Relaxed structures from a DFT study of these cases:
- bis(ethylcyclopentadienyl)ruthenium adsorbed on a full inhibitor layer of acetylacetone (enol) (bound by Hacac + OH* → C5H7O2* + H2O; 3.0 per nm²), less one molecule per cell, on hydroxylated monoclinic ZrO2(-111), with 4.5 bridging OH per nm²
- the reaction O-H* + Ru(EtCp)2 → O-Ru(EtCp)* + EtCpH (Ru(EtCp)2 = bis(ethylcyclopentadienyl)ruthenium) at a full inhibitor layer of acetylacetone (enol) (bound by Hacac + OH* → C5H7O2* + H2O; 3.0 per nm²), less one molecule per cell, on hydroxylated monoclinic ZrO2(-111), with 4.5 bridging OH per nm²
- the reaction [C5H7O2]* + Ru(EtCp)2 → EtCp* + [C5H7O2]Ru(EtCp)* (Ru(EtCp)2 = bis(ethylcyclopentadienyl)ruthenium) at a full inhibitor layer of acetylacetone (enol) (bound by Hacac + OH* → C5H7O2* + H2O; 3.0 per nm²) on hydroxylated monoclinic ZrO2(-111), with 4.5 bridging OH per nm²
- the reaction O-H* + Ru(EtCp)2 → O-Ru(EtCp)* + EtCpH (Ru(EtCp)2 = bis(ethylcyclopentadienyl)ruthenium) at a full inhibitor layer of acetylacetone (enol) (bound by Hacac + OH* → C5H7O2* + H2O; 3.0 per nm²) on hydroxylated monoclinic ZrO2(-111), with 4.5 bridging OH per nm²
- bis(ethylcyclopentadienyl)ruthenium adsorbed on a full inhibitor layer of acetylacetone (enol) (bound by Hacac + OH* → C5H7O2* + H2O; 3.0 per nm²) on hydroxylated monoclinic ZrO2(-111), with 4.5 bridging OH per nm²

They can include metastable forms and reference structures, such as a clean host or a free molecule. Learned potentials proposed many of the starting structures, and made any amorphous part.

A slab (C34H54O82RuZr36), relaxed in r2SCAN+rVV10 with the first 45 atoms held:
207
Lattice="11.9703 0 0 -4.9808 11.1149 0 0 0 32.5" pbc="T T F"
H 0.136 2.003 6.001
H 6.455 5.707 6.001
H 0.808 9.414 6
H 7.439 2.711 6.131
H 1.79 6.416 6.131
H -3.862 10.115 6.135
O -0.314 2.757 6.399
O 6.005 6.461 6.4
O 0.357 10.167 6.4
O 7.946 3.331 6.665
O 2.297 7.037 6.664
O -3.355 10.739 6.665
O 10.665 0.424 7.316
O 5.014 4.129 7.315
O -0.636 7.834 7.316
O 4.149 0.677 7.63
O 8.146 0.699 7.563
Zr 9.684 2.355 7.648
O -1.501 4.382 7.631
O 2.496 4.404 7.561
Zr 4.033 6.059 7.648
O -3.155 8.109 7.562
O 4.819 8.087 7.63
Zr -1.617 9.764 7.648
Zr 3.741 2.632 8.046
Zr -1.91 6.337 8.046
Zr 4.411 10.042 8.046
Zr 6.226 0.108 8.101
Zr 0.575 3.813 8.1
Zr 6.894 7.518 8.101
O 1.751 2.014 8.175
O 8.07 5.719 8.178
O 2.42 9.424 8.178
Zr 0.501 0.4 8.405
Zr 6.821 4.106 8.405
Zr 1.17 7.811 8.405
O 5.89 2.14 8.743
O 0.24 5.845 8.743
O 6.559 9.55 8.743
O -0.659 2.231 9.026
O 5.661 5.936 9.027
O 0.01 9.641 9.027
O 8.57 3.07 9.241
O 2.919 6.775 9.241
O -2.731 10.48 9.241
O 3.806 3.027 9.985
O -1.847 6.719 9.977
O 4.475 10.433 9.975
O 6.671 0.198 10.313
O 1.037 3.897 10.319
O 7.347 7.596 10.312
O 0.244 0.316 10.546
O 6.563 4.028 10.546
O 0.91 7.724 10.545
Zr -0.088 5.733 10.837
Zr 6.227 9.448 10.841
Zr 5.544 2.05 10.871
O 4.24 0.463 11.018
O -1.405 4.167 11.012
O 4.919 7.873 11.018
Zr -0.269 2.342 11.177
Zr 6.038 6.045 11.193
Zr 0.389 9.755 11.181
Zr 8.628 3.549 11.257
Zr 2.975 7.276 11.251
Zr -2.673 10.964 11.262
O 9.753 1.731 11.433
O 4.099 5.45 11.444
O -1.557 9.134 11.432
Zr 8.422 0.162 11.546
Zr 2.809 3.848 11.589
Zr -2.873 7.562 11.551
O 2.455 9.295 11.849
O 1.806 1.866 11.862
O 8.11 5.567 11.873
O 7.311 1.997 12.077
O 1.667 5.699 12.081
O -4.001 9.396 12.081
O -1.136 6.578 12.415
O 5.181 10.287 12.417
O 4.536 2.896 12.466
O -0.193 2.862 13.192
O 6.131 6.56 13.247
O 0.454 10.262 13.208
O 3.338 7.409 13.438
O 8.998 3.64 13.468
O -2.31 11.034 13.451
O 8.11 0.08 13.644
O -3.198 7.469 13.65
O 2.457 3.763 13.689
Zr 1.558 1.756 13.995
Zr 7.863 5.45 13.989
Zr 2.19 9.202 13.999
O 0.216 0.188 14.082
O 6.568 3.874 14.111
O 0.88 7.606 14.068
Zr 2.061 5.793 14.207
Zr -3.593 9.47 14.243
Zr 7.709 2.065 14.264
Zr -1.087 7.028 14.348
Zr 5.24 10.735 14.35
Zr 4.577 3.335 14.495
O 5.815 1.49 14.771
Zr -1.252 3.607 14.812
O 0.173 5.238 14.779
O 4.085 5.36 14.813
Zr 4.971 7.324 14.821
O 6.482 8.913 14.791
O 9.788 1.571 14.923
O -1.56 8.96 14.937
Zr -0.629 11.001 14.852
O 3.312 1.746 15.089
O -2.332 5.484 15.066
O 3.976 9.227 15.086
O 0.489 2.521 15.672
O 1.118 9.921 15.668
O 6.766 6.067 15.803
O 2.536 6.884 16.086
O -3.175 10.548 16.112
O 8.141 2.948 16.269
H 0.923 2.93 16.425
O 5.012 3.667 16.649
H 1.349 10.089 16.583
H 11.383 0.689 16.745
H 0.076 7.929 16.932
O -1.243 3.982 17.016
O 5 7.682 17.035
O 4.302 0.018 17.117
H 7.919 0.323 17.113
C 7.036 5.94 17.075
H 0.265 6.164 17.116
H 6.467 10.056 17.13
H 9.09 6.369 17.15
C 2.078 7.308 17.194
H 8.056 7.801 17.208
C -3.632 11.083 17.171
H 6.444 1.28 17.252
C 8.289 2.371 17.391
C 6.857 11.044 17.397
C 0.616 7.137 17.473
C 8.165 6.775 17.578
C 7.451 1.158 17.655
C 5.227 4.286 17.708
C 6.318 5.164 17.959
C 4.303 8.018 18.028
C 3.601 0.407 18.094
C 2.199 0.532 18.122
C 10.329 3.585 18.145
C 2.904 7.908 18.144
H 11.567 0.178 18.424
C 9.212 2.768 18.368
H 0.4 7.248 18.534
H 3.578 3.266 18.626
H 7.425 0.89 18.711
H 8.233 6.772 18.665
C 4.237 4.108 18.832
H 3.638 5.023 18.895
H 1.751 0.904 19.035
H 6.53 5.342 19.006
H -1.648 7.768 18.958
H 0.247 3.994 19.073
H 2.453 8.232 19.074
H 5.161 1.372 19.201
H 6.103 8.323 19.157
C 5.046 8.578 19.218
H 4.952 9.668 19.223
C -0.813 4.02 19.33
C 4.348 0.668 19.378
H 9.102 2.337 19.355
H -1.066 5.057 19.578
H -3.713 9.331 19.611
H -0.188 10.84 19.708
H 4.733 3.98 19.796
C -1.785 8.255 19.909
H 3.701 1.043 20.17
H -1 3.408 20.212
H 4.628 8.213 20.158
H 8.464 4.866 20.257
C -2.887 9.087 20.259
H 6.878 10.833 20.815
H 6.421 6.488 20.97
C -0.9 8.201 21.029
H 0.029 7.653 21.081
C 8.357 5.381 21.201
C 7.276 6.235 21.578
Ru -2.839 7.383 21.616
C -2.696 9.561 21.596
C 6.956 10.535 21.863
H 6.521 9.537 21.954
C -1.46 9.007 22.067
H 1.835 0.427 22.203
H -1.785 4.758 22.334
C 9.264 5.319 22.302
C -3.564 10.535 22.329
H 11.337 0.115 22.45
C 7.518 6.691 22.911
H -1.021 9.186 23.038
C 8.753 6.127 23.367
H -3.515 10.32 23.4
H 6.872 7.342 23.48
H -1.523 6.145 24.634
C -2.606 6.262 24.727
H -2.598 8.42 24.82
H 9.02 5.427 25.349
C -2.927 7.575 25.427
H 7.971 7.684 25.598
H -2.432 7.63 26.398

A slab (C34H54O82RuZr36), relaxed in r2SCAN+rVV10 with the first 45 atoms held:
207
Lattice="11.9703 0 0 -4.9808 11.1149 0 0 0 32.5" pbc="T T F"
H 0.136 2.003 6.001
H 6.455 5.707 6.001
H 0.808 9.414 6
H 7.439 2.711 6.131
H 1.79 6.416 6.131
H -3.862 10.115 6.135
O -0.314 2.757 6.399
O 6.005 6.461 6.4
O 0.357 10.167 6.4
O 7.946 3.331 6.665
O 2.297 7.037 6.664
O -3.355 10.739 6.665
O 10.665 0.424 7.316
O 5.014 4.129 7.315
O -0.636 7.834 7.316
O 4.149 0.677 7.63
O 8.146 0.699 7.563
Zr 9.684 2.355 7.648
O -1.501 4.382 7.631
O 2.496 4.404 7.561
Zr 4.033 6.059 7.648
O -3.155 8.109 7.562
O 4.819 8.087 7.63
Zr -1.617 9.764 7.648
Zr 3.741 2.632 8.046
Zr -1.91 6.337 8.046
Zr 4.411 10.042 8.046
Zr 6.226 0.108 8.101
Zr 0.575 3.813 8.1
Zr 6.894 7.518 8.101
O 1.751 2.014 8.175
O 8.07 5.719 8.178
O 2.42 9.424 8.178
Zr 0.501 0.4 8.405
Zr 6.821 4.106 8.405
Zr 1.17 7.811 8.405
O 5.89 2.14 8.743
O 0.24 5.845 8.743
O 6.559 9.55 8.743
O -0.659 2.231 9.026
O 5.661 5.936 9.027
O 0.01 9.641 9.027
O 8.57 3.07 9.241
O 2.919 6.775 9.241
O -2.731 10.48 9.241
O 3.805 3.028 9.987
O -1.848 6.716 9.976
O 4.474 10.43 9.977
O 6.672 0.196 10.315
O 1.038 3.896 10.319
O 7.346 7.597 10.31
O 0.245 0.315 10.546
O 6.564 4.026 10.544
O 0.91 7.723 10.544
Zr -0.085 5.731 10.84
Zr 6.224 9.447 10.842
Zr 5.542 2.052 10.875
O 4.242 0.465 11.023
O -1.402 4.167 11.027
O 4.916 7.873 11.024
Zr -0.265 2.34 11.178
Zr 6.042 6.041 11.178
Zr 0.39 9.755 11.179
Zr 8.629 3.544 11.257
Zr 2.972 7.267 11.254
Zr -2.673 10.966 11.26
O 9.751 1.727 11.426
O 4.102 5.451 11.442
O -1.56 9.138 11.424
Zr 8.421 0.163 11.55
Zr -2.873 7.565 11.548
Zr 2.807 3.852 11.596
O 1.813 1.866 11.862
O 8.118 5.562 11.867
O 2.457 9.288 11.851
O 7.311 1.997 12.079
O 1.664 5.698 12.087
O -4.002 9.399 12.085
O -1.128 6.602 12.411
O 5.185 10.286 12.425
O 4.539 2.907 12.472
O -0.199 2.819 13.188
O 6.141 6.561 13.218
O 0.448 10.242 13.205
O 8.998 3.635 13.475
O 3.32 7.396 13.458
O -2.308 11.038 13.454
O 8.107 0.077 13.648
O -3.204 7.468 13.643
O 2.452 3.761 13.698
Zr 1.557 1.754 13.997
Zr 7.866 5.448 13.985
Zr 2.188 9.199 13.995
O 0.22 0.181 14.107
O 6.574 3.87 14.127
Zr 2.053 5.781 14.249
O 0.891 7.591 14.151
Zr -3.582 9.471 14.244
Zr 7.706 2.06 14.279
Zr -1.098 7.015 14.35
Zr 5.239 10.735 14.359
Zr 4.578 3.341 14.503
O 5.802 1.482 14.749
O 0.117 5.198 14.69
Zr -1.253 3.611 14.804
O 4.084 5.373 14.808
Zr 5.005 7.32 14.779
O 6.49 8.915 14.822
O 9.787 1.561 14.926
O -1.567 8.958 14.927
Zr -0.628 11.006 14.853
O 3.313 1.757 15.102
O -2.357 5.493 15.085
O 3.974 9.209 15.087
O 0.502 2.532 15.679
O 1.114 9.918 15.656
O 6.747 6.106 15.76
O -3.135 10.562 16.117
O 8.061 2.813 16.335
O 2.194 6.47 16.289
H 0.976 3.017 16.359
O 5.093 3.716 16.648
H 1.325 10.001 16.586
H 11.459 0.744 16.815
H -0.149 7.958 16.872
H 7.982 0.091 17.043
O -1.339 3.909 16.996
C 7.029 6.061 17.04
O 4.678 7.436 16.961
O 4.337 0.023 17.106
H -2.973 6.826 17.099
H 7.728 8.052 17.052
H 6.493 10.095 17.06
H 6.491 1.019 17.235
C -3.584 11.06 17.195
H -0.162 6.207 17.261
C 1.764 7.145 17.27
C 8.315 2.138 17.379
C 6.906 11.044 17.415
C 8.01 7.091 17.491
C 0.282 7.175 17.516
C 7.505 0.9 17.616
C 5.312 4.346 17.697
C 6.409 5.233 17.942
C 4.039 7.874 17.955
C 3.653 0.419 18.093
C 10.437 3.254 18.059
C 2.639 7.835 18.117
C 2.252 0.482 18.162
C 9.343 2.417 18.291
H 11.614 0.099 18.456
H 0.04 7.441 18.546
H 3.658 3.359 18.645
H 8.059 7.171 18.572
H 7.5 0.598 18.664
H 0.503 3.123 18.68
H 5.641 9.081 18.707
C 4.297 4.225 18.807
H 3.674 5.127 18.77
H 6.63 5.429 18.986
H 2.224 8.313 18.995
H 1.808 0.845 19.08
H 5.207 1.519 19.067
C -0.469 3.37 19.12
C 4.866 8.42 19.09
H 9.36 1.823 19.197
C 4.439 0.79 19.326
H -1.851 6.141 19.403
H -0.414 4.403 19.475
H 5.381 7.58 19.57
H -0.028 11.013 19.694
H 4.761 4.19 19.794
H 4.267 8.937 19.839
H -3.13 9.068 19.82
H -0.655 2.722 19.976
H 3.81 1.191 20.119
H -1.469 8.743 20.243
C -2.475 6.155 20.285
H 1.213 5.716 20.448
H 8.944 4.002 20.541
C -2.487 8.736 20.647
C 8.869 5.022 20.886
H 3.492 6.592 20.921
H 1.125 7.397 20.935
C -2.852 7.331 21.012
C 1.362 6.392 21.296
H -2.276 10.718 21.491
C 2.823 6.335 21.744
C -2.605 9.725 21.798
C 8.105 5.487 21.999
H 3.081 5.333 22.093
C 8.257 6.905 22.077
H -3.638 9.81 22.141
H 0.217 3.817 22.25
Ru -1.756 5.965 22.318
C 0.419 6.041 22.402
H 3.006 7.029 22.567
H -1.997 9.406 22.647
H 7.518 4.874 22.667
C -0.024 4.73 22.774
H 7.805 7.546 22.818
C -0.121 6.957 23.361
H 0.042 8.025 23.361
C -0.836 4.841 23.946
C -0.897 6.221 24.308
H -1.317 4.027 24.465
H -1.431 6.633 25.15

A slab (C34H54O82RuZr36), relaxed in r2SCAN+rVV10 with the first 45 atoms held:
207
Lattice="11.9703 0 0 -4.9808 11.1149 0 0 0 32.5" pbc="T T F"
H 0.136 2.003 6.001
H 6.455 5.707 6.001
H 0.808 9.414 6
H 7.439 2.711 6.131
H 1.79 6.416 6.131
H -3.862 10.115 6.135
O -0.314 2.757 6.399
O 6.005 6.461 6.4
O 0.357 10.167 6.4
O 7.946 3.331 6.665
O 2.297 7.037 6.664
O -3.355 10.739 6.665
O 10.665 0.424 7.316
O 5.014 4.129 7.315
O -0.636 7.834 7.316
O 4.149 0.677 7.63
O 8.146 0.699 7.563
Zr 9.684 2.355 7.648
O -1.501 4.382 7.631
O 2.496 4.404 7.561
Zr 4.033 6.059 7.648
O -3.155 8.109 7.562
O 4.819 8.087 7.63
Zr -1.617 9.764 7.648
Zr 3.741 2.632 8.046
Zr -1.91 6.337 8.046
Zr 4.411 10.042 8.046
Zr 6.226 0.108 8.101
Zr 0.575 3.813 8.1
Zr 6.894 7.518 8.101
O 1.751 2.014 8.175
O 8.07 5.719 8.178
O 2.42 9.424 8.178
Zr 0.501 0.4 8.405
Zr 6.821 4.106 8.405
Zr 1.17 7.811 8.405
O 5.89 2.14 8.743
O 0.24 5.845 8.743
O 6.559 9.55 8.743
O -0.659 2.231 9.026
O 5.661 5.936 9.027
O 0.01 9.641 9.027
O 8.57 3.07 9.241
O 2.919 6.775 9.241
O -2.731 10.48 9.241
O 3.805 3.029 9.985
O -1.849 6.714 9.976
O 4.473 10.427 9.977
O 6.672 0.195 10.315
O 1.037 3.896 10.319
O 7.346 7.596 10.31
O 0.244 0.314 10.546
O 6.564 4.027 10.544
O 0.91 7.724 10.543
Zr -0.085 5.732 10.84
Zr 6.225 9.446 10.842
Zr 5.541 2.051 10.873
O 4.242 0.465 11.023
O -1.402 4.168 11.029
O 4.917 7.872 11.027
Zr -0.266 2.339 11.177
Zr 6.042 6.042 11.181
Zr 0.389 9.755 11.181
Zr 8.629 3.545 11.257
Zr 2.972 7.268 11.255
Zr -2.674 10.964 11.261
O 9.749 1.726 11.424
O 4.102 5.451 11.444
O -1.561 9.138 11.422
Zr 8.421 0.161 11.55
Zr -2.873 7.565 11.549
Zr 2.807 3.853 11.593
O 1.812 1.866 11.86
O 8.117 5.563 11.869
O 2.453 9.286 11.856
O 7.309 1.997 12.081
O 1.664 5.701 12.085
O -4.003 9.396 12.085
O -1.123 6.61 12.41
O 5.183 10.284 12.425
O 4.538 2.906 12.466
O -0.203 2.814 13.186
O 6.145 6.562 13.226
O 0.444 10.238 13.211
O -2.311 11.033 13.449
O 8.995 3.634 13.472
O 3.319 7.397 13.462
O 8.105 0.075 13.646
O -3.201 7.467 13.645
O 2.452 3.76 13.693
Zr 1.554 1.75 13.993
Zr 7.865 5.447 13.988
Zr 2.185 9.201 14.002
O 0.216 0.178 14.102
O 6.57 3.876 14.13
Zr 2.055 5.777 14.247
O 0.895 7.591 14.175
Zr -3.585 9.469 14.247
Zr 7.702 2.058 14.274
Zr -1.096 7.014 14.35
Zr 5.236 10.731 14.36
Zr 4.574 3.338 14.496
O 0.113 5.196 14.672
O 5.803 1.487 14.756
Zr -1.255 3.607 14.8
O 4.093 5.373 14.798
Zr 5.006 7.317 14.786
O 6.49 8.912 14.824
O 9.778 1.556 14.931
O -1.568 8.958 14.936
Zr -0.636 11.003 14.86
O 3.311 1.751 15.09
O -2.354 5.49 15.081
O 3.972 9.209 15.091
O 0.497 2.535 15.667
O 1.119 9.936 15.665
O 6.766 6.109 15.793
O -3.133 10.576 16.107
O 8.087 2.881 16.302
O 2.206 6.424 16.296
H 0.949 2.968 16.396
O 5.019 3.696 16.647
H 1.319 10.021 16.599
H 11.415 0.721 16.723
H -0.157 7.935 16.907
O -1.305 3.938 16.989
O 4.664 7.451 16.966
O 4.327 0.04 17.117
H 7.937 0.229 17.108
C 7.038 5.985 17.069
H -2.889 6.484 17.14
H 6.518 10.096 17.125
C 1.388 0.021 17.152
H -0.168 6.161 17.192
H 7.999 7.876 17.217
H 6.448 1.157 17.268
C 1.756 7.101 17.266
C 8.275 2.278 17.402
C 6.898 11.089 17.382
C 0.274 7.113 17.502
C 8.144 6.85 17.574
C 7.459 1.05 17.663
C 5.22 4.339 17.692
C 6.334 5.197 17.947
C 4.004 7.924 17.929
C 3.629 0.479 18.077
C 2.23 0.615 18.091
C 10.342 3.467 18.114
C 2.61 7.819 18.107
H 11.609 0.23 18.407
C 9.232 2.651 18.358
H 0.034 7.316 18.546
H 3.536 3.38 18.615
H 7.443 0.772 18.716
H 8.216 6.842 18.661
H 4.812 9.733 18.706
C 4.19 4.233 18.788
H 3.589 5.15 18.753
H 1.777 1.004 18.994
H 0.332 3.591 18.96
H 6.551 5.365 18.995
H 2.179 8.312 18.97
H 5.804 8.306 19.025
C 4.779 8.675 18.982
H -1.874 8.145 19.136
H 5.129 1.563 19.15
C 4.378 0.797 19.345
H 9.169 2.178 19.331
C -0.7 3.803 19.253
H -0.762 4.878 19.446
H -4.126 9.512 19.594
H -0.075 11.01 19.666
H 4.646 4.179 19.778
H 4.312 8.604 19.965
H 3.72 1.123 20.149
C -2.121 8.649 20.057
H -0.943 3.265 20.169
C -3.321 9.383 20.3
H 8.522 5.122 20.413
H 6.205 10.882 20.693
H 6.254 6.533 20.876
C -1.316 8.716 21.236
C 8.274 5.654 21.323
H -0.348 8.256 21.375
C 7.073 6.394 21.567
C -3.268 9.921 21.626
Ru -3.195 7.737 21.713
H -0.954 5.116 21.812
C 6.28 10.657 21.759
H 5.951 9.625 21.901
H 1.031 0.76 22.086
H 9.647 3.04 22.221
C -2.025 9.498 22.202
H 10.572 0.206 22.286
C -4.265 10.837 22.265
C 9.097 5.726 22.495
C -1.573 5.018 22.706
C 7.144 6.923 22.894
C 10.192 3.535 23.027
H -0.822 3.023 23.156
H -1.687 9.736 23.2
H -4.231 10.694 23.35
H 6.391 7.524 23.381
H -1.027 5.505 23.519
C 8.387 6.508 23.464
H 9.611 3.41 23.943
H 8.745 6.746 24.455

A slab (C20H36O82Zr36), relaxed in r2SCAN+rVV10 with the first 45 atoms held:
174
Lattice="11.9703 0 0 -4.9808 11.1149 0 0 0 27.5" pbc="T T F"
H 0.136 2.003 6.001
H 6.455 5.707 6.001
H 0.808 9.414 6
H 7.439 2.711 6.131
H 1.79 6.416 6.131
H -3.862 10.115 6.135
O -0.314 2.757 6.399
O 6.005 6.461 6.4
O 0.357 10.167 6.4
O 7.946 3.331 6.665
O 2.297 7.037 6.664
O -3.355 10.739 6.665
O 10.665 0.424 7.316
O 5.014 4.129 7.315
O -0.636 7.834 7.316
O 4.149 0.677 7.63
O 8.146 0.699 7.563
Zr 9.684 2.355 7.648
O -1.501 4.382 7.631
O 2.496 4.404 7.561
Zr 4.033 6.059 7.648
O -3.155 8.109 7.562
O 4.819 8.087 7.63
Zr -1.617 9.764 7.647
Zr 3.741 2.632 8.046
Zr -1.91 6.337 8.046
Zr 4.411 10.042 8.046
Zr 6.226 0.108 8.101
Zr 0.575 3.813 8.1
Zr 6.894 7.518 8.101
O 1.751 2.014 8.175
O 8.07 5.719 8.178
O 2.42 9.424 8.178
Zr 0.501 0.4 8.405
Zr 6.821 4.106 8.405
Zr 1.17 7.811 8.405
O 5.89 2.14 8.743
O 0.24 5.845 8.743
O 6.559 9.55 8.743
O -0.659 2.231 9.026
O 5.661 5.936 9.027
O 0.01 9.641 9.027
O 8.57 3.07 9.241
O 2.919 6.775 9.241
O -2.731 10.48 9.241
O 3.804 3.029 9.986
O -1.85 6.712 9.977
O 4.473 10.424 9.977
O 6.672 0.195 10.316
O 1.037 3.896 10.32
O 7.346 7.596 10.31
O 0.244 0.314 10.546
O 6.564 4.027 10.544
O 0.91 7.724 10.543
Zr -0.085 5.732 10.84
Zr 6.225 9.445 10.842
Zr 5.54 2.052 10.873
O 4.242 0.465 11.024
O -1.401 4.168 11.034
O 4.918 7.871 11.031
Zr -0.266 2.338 11.177
Zr 6.043 6.041 11.18
Zr 0.389 9.755 11.178
Zr 8.629 3.545 11.256
Zr 2.972 7.265 11.255
Zr -2.674 10.965 11.262
O 9.748 1.726 11.42
O 4.103 5.45 11.444
O -1.562 9.14 11.419
Zr 8.422 0.161 11.549
Zr -2.872 7.566 11.55
Zr 2.806 3.852 11.595
O 1.812 1.866 11.862
O 8.118 5.563 11.872
O 2.454 9.283 11.855
O 7.309 1.998 12.08
O 1.665 5.701 12.086
O -4.003 9.396 12.086
O -1.119 6.62 12.408
O 5.185 10.286 12.424
O 4.537 2.906 12.467
O -0.208 2.797 13.189
O 6.144 6.557 13.229
O 0.444 10.233 13.21
O 8.994 3.634 13.471
O 3.315 7.394 13.466
O -2.313 11.034 13.452
O 8.103 0.074 13.642
O -3.201 7.466 13.646
O 2.45 3.756 13.696
Zr 1.551 1.747 13.998
Zr 7.863 5.447 13.992
Zr 2.186 9.199 13.999
O 0.217 0.172 14.113
O 6.567 3.879 14.128
O 0.901 7.587 14.204
Zr -3.583 9.467 14.25
Zr 7.702 2.06 14.268
Zr 2.052 5.771 14.255
Zr -1.097 7.009 14.35
Zr 5.236 10.731 14.36
Zr 4.572 3.338 14.497
O 0.1 5.181 14.635
O 5.802 1.491 14.75
Zr -1.26 3.603 14.8
O 4.086 5.374 14.803
Zr 5.006 7.317 14.783
O 6.491 8.906 14.828
O 9.774 1.55 14.931
O -1.564 8.96 14.928
Zr -0.632 11.004 14.858
O 3.311 1.75 15.096
O -2.356 5.491 15.083
O 3.975 9.209 15.088
O 0.493 2.528 15.676
O 1.129 9.95 15.659
O 6.768 6.116 15.81
O -3.133 10.559 16.117
O 8.106 2.908 16.285
O 2.117 6.324 16.336
H 0.944 2.996 16.383
O 5.038 3.705 16.642
H 1.325 9.992 16.596
H 11.438 0.71 16.802
H -0.218 7.958 16.806
O 4.562 7.406 16.943
O -1.278 3.955 16.992
O 4.336 0.04 17.112
H 7.933 0.259 17.072
C 7.031 5.989 17.089
H -0.289 6.191 17.148
H -2.893 6.464 17.107
H 6.509 10.065 17.094
C 1.656 7.081 17.243
C -3.587 11.066 17.19
H 6.454 1.192 17.252
H 8.022 7.866 17.281
C 8.29 2.301 17.385
C 0.168 7.142 17.436
C 6.904 11.032 17.417
C 7.466 1.077 17.64
C 8.165 6.825 17.59
C 5.186 4.372 17.681
C 3.898 7.951 17.866
C 6.296 5.228 17.965
C 2.503 7.852 18.042
C 3.645 0.447 18.089
C 10.359 3.478 18.113
C 2.243 0.501 18.152
C 9.245 2.665 18.344
H 11.619 0.105 18.456
H -0.108 7.392 18.462
H 4.614 9.835 18.526
H 3.485 3.406 18.563
H 3.471 5.179 18.586
H 7.457 0.789 18.691
C 4.1 4.292 18.721
H 8.278 6.77 18.672
H 2.063 8.415 18.856
H 5.702 8.489 18.885
C 4.657 8.793 18.858
H 0.328 3.452 19.002
H 6.484 5.411 19.016
H 1.795 0.873 19.064
H 5.116 1.648 19.069
C 4.42 0.847 19.32
H 9.172 2.192 19.315
C -0.68 3.791 19.256
H -0.626 4.874 19.382
H 0.038 11.109 19.647
H 4.492 4.318 19.739
H 4.219 8.74 19.854
H 3.775 1.168 20.136
H -0.993 3.335 20.195
